Tetragonal Mg2Au5P2 from first principles

This crystal was modelled from Mg2Pd5P2 (P4/mmm; itself a constructed crystal) by replacing Pd by Au.

Method
The geometry is from r2SCAN (VASP, 450 eV cutoff) under symmetry constraints. Values from PBEsol (VASP) and MS-B86bl (VASP) follow a separate relaxation.

Computing times, on virtual CPUs of a shared Intel Xeon server
Method | k-points | One run
r2SCAN (VASP) | 8×8×4 | not given
r2SCAN (GPAW) | 8×8×4 | 1.9 min on 8 CPUs
PBEsol (VASP) | 8×8×4 | not given
r2SCAN+rVV10 (VASP) | 8×8×4 | not given
MS-B86bl (VASP) | 8×8×4 | not given
HSE06 (VASP) | 8×8×4 | not given
One run is the wall time to compute the 9-atom cell from scratch, at fixed geometry with those k-points, plus any analysis of its bands, orbitals and charges, which differs between methods. HSE06 (VASP) takes its exact exchange from every second k-point along each axis.

A machine-learned potential finds that this structure, once disturbed, distorts and gains at least 136 meV per atom. Relaxed with r2SCAN (GPAW) in place of r2SCAN (VASP), this cell has proportions that differ by 15%, so its geometry is uncertain. The formation energy's elemental references include orthorhombic P. MS-B86bl is a meta-GGA “made simple”, meant for molecules on metals. The density of states is a broadened average over interpolated bands, and can be 20% or more from the value at the Fermi level itself.

Structure
The crystal is tetragonal (P4/mmm). Its primitive cell in extended XYZ format, in Å:
9
Lattice="4.3129 0 0 0 4.3129 0 0 0 8.6009" pbc="T T T"
Mg 0 0 0
Mg 0 0 4.3
P 2.156 2.156 3.203
P 2.156 2.156 5.398
Au 2.156 2.156 0
Au 0 2.156 2.043
Au 0 2.156 6.558
Au 2.156 0 2.043
Au 2.156 0 6.558

Stability
At 0 K, PBEsol finds it unstable, with imaginary vibration at the zone centre (down to 51i cm⁻¹).

Properties
Method | Formation energy (eV/atom) | Volume per atom (Å³) | Density of states at E_F (states/eV per atom) | Highest phonon at Γ (cm⁻¹)
r2SCAN | −0.138 | 17.78 | 0.23 | n/a
PBEsol | −0.189 | 17.49 | 0.23 | 389
MS-B86bl | −0.188 | 17.58 | 0.21 | n/a

It has no band gap in r2SCAN. It has none in HSE06 either. The machine-learned potential SevenNet-l3i5 has no result, as it relaxes the parent to another structure.